Relaxed structures: Fm-3m AgCl(110) on Fd-3m La2Zr2O7(110)

4 cells of AgCl(110) on 1 of La2Zr2O7(110), with [1-10] along [1-10]; the film is strained by −2.0% and −2.0% in the plane and +3.2% along its normal. The learned potential PET-MAD placed the film on the substrate, for up to three pairs of terminations. DFT then relaxed up to 6 Å on each side of the interface, with the rest of the substrate held and the rest of the film rigid, and the same atoms of each slab alone.

The interface (48 Ag, 48 Cl, 20 La, 70 O and 20 Zr atoms), relaxed in r2SCAN+rVV10:
206
Lattice="7.6252 0 0 0 10.7837 0 0 0 57.6" pbc="T T F"
O 1.7 8.136 7.174
O 5.925 8.134 7.179
La 3.809 9.623 7.402
Zr 0 9.255 7.499
O 1.493 0.008 7.726
O 6.132 0.007 7.726
O 3.814 0.68 9.047
La 1.927 6.744 9.18
La 5.697 6.744 9.174
O 3.81 8.34 9.213
Zr 1.81 1.202 9.343
Zr 5.815 1.199 9.342
O 0 2.134 9.268
O 3.813 5.228 9.257
O 0 5.549 9.326
O 0.003 8.571 9.333
O 2.254 2.711 10.719
O 5.368 2.712 10.715
O 1.597 10.747 10.865
O 6.027 10.748 10.867
Zr 3.811 4.118 11.026
La 7.624 4.053 11.02
Zr 0 9.361 11.246
La 3.812 9.314 11.255
O 2.242 5.39 11.529
O 5.381 5.387 11.534
O 1.597 8.108 11.507
O 6.028 8.105 11.503
O 3.813 0 13.065
La 1.906 1.348 13.065
La 5.719 1.348 13.065
O 0 2.696 13.065
O 3.813 3.158 13.065
O 0 5.854 13.065
Zr 1.906 6.74 13.065
Zr 5.719 6.74 13.065
O 3.813 7.626 13.065
O 0 10.322 13.065
O 2.233 5.392 14.644
O 5.392 5.392 14.644
O 1.579 8.088 14.644
O 6.046 8.088 14.644
La 0 4.044 14.971
Zr 3.813 4.044 14.971
Zr 0 9.436 14.971
La 3.813 9.436 14.971
O 1.579 0 15.298
O 6.046 0 15.298
O 2.233 2.696 15.298
O 5.392 2.696 15.298
O 3.813 0.462 16.877
Zr 1.906 1.348 16.877
Zr 5.719 1.348 16.877
O 0 2.234 16.877
O 3.813 4.93 16.877
O 0 5.392 16.877
La 1.906 6.74 16.877
La 5.719 6.74 16.877
O 3.813 8.088 16.877
O 0 8.55 16.877
O 1.579 0 18.457
O 6.046 0 18.457
O 2.233 2.696 18.457
O 5.392 2.696 18.457
La 0 4.044 18.784
Zr 3.813 4.044 18.784
Zr 0 9.436 18.784
La 3.813 9.436 18.784
O 2.233 5.392 19.11
O 5.392 5.392 19.11
O 1.579 8.088 19.11
O 6.046 8.088 19.11
O 3.813 0 20.69
La 1.906 1.348 20.69
La 5.719 1.348 20.69
O 0 2.696 20.69
O 3.813 3.158 20.69
O 0 5.854 20.69
Zr 1.906 6.74 20.69
Zr 5.719 6.74 20.69
O 3.813 7.626 20.69
O 0 10.322 20.69
O 2.253 5.384 22.227
O 6.057 8.104 22.243
O 5.369 5.388 22.251
O 1.587 8.1 22.258
Zr 0.017 9.391 22.547
La 3.817 9.362 22.551
La 7.623 4.019 22.727
Zr 3.805 4.082 22.681
O 6.002 10.743 22.892
O 1.611 10.767 22.91
O 2.26 2.699 23.013
O 5.356 2.694 23.021
Zr 5.78 1.211 24.395
O 7.605 2.08 24.398
O 0.012 5.538 24.368
La 1.922 6.738 24.423
Zr 1.842 1.264 24.475
O 3.791 5.154 24.522
La 5.707 6.709 24.526
O 3.833 8.252 24.523
O 7.587 8.54 24.457
O 3.827 0.578 24.693
O 1.503 10.609 25.895
O 6.267 0.046 26.044
Zr 7.605 9.241 26.318
La 3.715 9.589 26.422
O 1.734 7.976 26.526
O 5.863 8.108 26.623
Cl 1.867 2.899 26.72
Ag 3.632 4.615 26.779
Cl 6.12 4.333 27.04
Ag 7.211 1.647 27.511
Ag 1.759 6.466 28.04
Ag 5.097 6.718 28.187
Cl 4.436 0.568 28.631
Cl 0.631 9.882 28.829
Cl 7.391 6.641 29.615
Ag 5.878 4.408 29.709
Cl 3.636 8.171 29.867
Ag 2.391 0.79 30.133
Cl 7.33 2.325 30.138
Cl 3.3 3.351 30.054
Ag 6.213 10.067 30.174
Ag 3.248 5.782 30.273
Ag 0.481 8.099 31.638
Ag 5.183 2.727 32.058
Ag 1.382 2.792 32.14
Cl 5.088 0.08 32.24
Cl 5.245 5.467 32.203
Ag 5.119 8.147 32.201
Cl 1.338 10.511 32.203
Cl 1.421 5.523 32.269
Ag 3.249 0.008 34.152
Ag 7.062 0.008 34.152
Cl 3.249 2.704 34.152
Cl 7.062 2.704 34.152
Ag 3.249 5.4 34.152
Ag 7.062 5.4 34.152
Cl 3.249 8.096 34.152
Cl 7.062 8.096 34.152
Cl 1.343 0.008 36.159
Cl 5.155 0.008 36.159
Ag 1.343 2.704 36.159
Ag 5.155 2.704 36.159
Cl 1.343 5.4 36.159
Cl 5.155 5.4 36.159
Ag 1.343 8.096 36.159
Ag 5.155 8.096 36.159
Ag 3.249 0.008 38.165
Ag 7.062 0.008 38.165
Cl 3.249 2.704 38.165
Cl 7.062 2.704 38.165
Ag 3.249 5.4 38.165
Ag 7.062 5.4 38.165
Cl 3.249 8.096 38.165
Cl 7.062 8.096 38.165
Cl 1.343 0.008 40.172
Cl 5.155 0.008 40.172
Ag 1.343 2.704 40.172
Ag 5.155 2.704 40.172
Cl 1.343 5.4 40.172
Cl 5.155 5.4 40.172
Ag 1.343 8.096 40.172
Ag 5.155 8.096 40.172
Ag 3.249 0.008 42.179
Ag 7.062 0.008 42.179
Cl 3.249 2.704 42.179
Cl 7.062 2.704 42.179
Ag 3.249 5.4 42.179
Ag 7.062 5.4 42.179
Cl 3.249 8.096 42.179
Cl 7.062 8.096 42.179
Cl 1.343 0.008 44.186
Cl 5.155 0.008 44.186
Ag 1.343 2.704 44.186
Ag 5.155 2.704 44.186
Cl 1.343 5.4 44.186
Cl 5.155 5.4 44.186
Ag 1.343 8.096 44.186
Ag 5.155 8.096 44.186
Ag 3.242 0.008 46.149
Ag 7.055 0.008 46.149
Ag 3.242 5.4 46.149
Ag 7.055 5.4 46.149
Cl 3.258 2.708 46.232
Cl 7.07 2.708 46.232
Cl 3.258 8.1 46.232
Cl 7.07 8.1 46.232
Cl 1.338 0.018 48.147
Cl 5.151 0.018 48.147
Cl 1.338 5.41 48.147
Cl 5.151 5.41 48.147
Ag 1.351 2.712 48.37
Ag 5.164 2.712 48.37
Ag 1.351 8.104 48.37
Ag 5.164 8.104 48.37
Ag 3.242 0.018 50.033
Ag 7.055 0.018 50.033
Ag 3.242 5.41 50.033
Ag 7.055 5.41 50.033
Cl 3.255 2.718 50.339
Cl 7.067 2.718 50.339
Cl 3.255 8.11 50.339
Cl 7.067 8.11 50.339

The strained slab of Fm-3m AgCl(110) alone (48 Ag and 48 Cl atoms), relaxed in r2SCAN+rVV10:
96
Lattice="7.6252 0 0 0 10.7837 0 0 0 38.4" pbc="T T F"
Cl 2.071 10.408 7.715
Cl 5.982 5.915 7.762
Cl 2.142 5.647 8.349
Ag 1.772 8.084 8.406
Ag 5.659 8.243 8.418
Cl 5.814 10.696 8.463
Ag 0.87 1.206 9.079
Ag 4.831 4.319 9.179
Ag 7.621 5.279 9.907
Ag 3.551 0.21 9.998
Cl 3.382 2.74 10.406
Cl 7.195 2.805 10.405
Cl 7.576 7.838 10.58
Cl 3.744 8.425 10.555
Ag 3.043 5.835 10.755
Ag 6.885 10.42 10.783
Cl 1.362 0.013 12.379
Cl 5.148 5.496 12.402
Ag 1.462 2.619 12.498
Ag 5.264 2.883 12.498
Ag 1.71 8.056 12.501
Ag 5.501 8.22 12.493
Cl 5.152 0.234 12.626
Cl 1.342 5.261 12.633
Ag 3.321 0.056 14.539
Ag 7.133 0.056 14.539
Cl 3.321 2.752 14.539
Cl 7.133 2.752 14.539
Ag 3.321 5.447 14.539
Ag 7.133 5.447 14.539
Cl 3.321 8.143 14.539
Cl 7.133 8.143 14.539
Cl 1.415 0.056 16.546
Cl 5.227 0.056 16.546
Ag 1.415 2.752 16.546
Ag 5.227 2.752 16.546
Cl 1.415 5.447 16.546
Cl 5.227 5.447 16.546
Ag 1.415 8.143 16.546
Ag 5.227 8.143 16.546
Ag 3.321 0.056 18.553
Ag 7.133 0.056 18.553
Cl 3.321 2.752 18.553
Cl 7.133 2.752 18.553
Ag 3.321 5.447 18.553
Ag 7.133 5.447 18.553
Cl 3.321 8.143 18.553
Cl 7.133 8.143 18.553
Cl 1.415 0.056 20.559
Cl 5.227 0.056 20.559
Ag 1.415 2.752 20.559
Ag 5.227 2.752 20.559
Cl 1.415 5.447 20.559
Cl 5.227 5.447 20.559
Ag 1.415 8.143 20.559
Ag 5.227 8.143 20.559
Ag 3.321 0.056 22.566
Ag 7.133 0.056 22.566
Cl 3.321 2.752 22.566
Cl 7.133 2.752 22.566
Ag 3.321 5.447 22.566
Ag 7.133 5.447 22.566
Cl 3.321 8.143 22.566
Cl 7.133 8.143 22.566
Cl 1.415 0.056 24.573
Cl 5.227 0.056 24.573
Ag 1.415 2.752 24.573
Ag 5.227 2.752 24.573
Cl 1.415 5.447 24.573
Cl 5.227 5.447 24.573
Ag 1.415 8.143 24.573
Ag 5.227 8.143 24.573
Ag 3.314 0.056 26.536
Ag 7.127 0.056 26.536
Ag 3.314 5.448 26.536
Ag 7.127 5.448 26.536
Cl 3.33 2.756 26.62
Cl 7.142 2.756 26.62
Cl 3.33 8.148 26.62
Cl 7.142 8.148 26.62
Cl 1.41 0.066 28.534
Cl 5.222 0.066 28.534
Cl 1.41 5.458 28.534
Cl 5.222 5.458 28.534
Ag 1.423 2.76 28.757
Ag 5.236 2.76 28.757
Ag 1.423 8.152 28.757
Ag 5.236 8.152 28.757
Ag 3.314 0.066 30.42
Ag 7.127 0.066 30.42
Ag 3.314 5.458 30.42
Ag 7.127 5.458 30.42
Cl 3.326 2.766 30.726
Cl 7.139 2.766 30.726
Cl 3.326 8.158 30.726
Cl 7.139 8.158 30.726
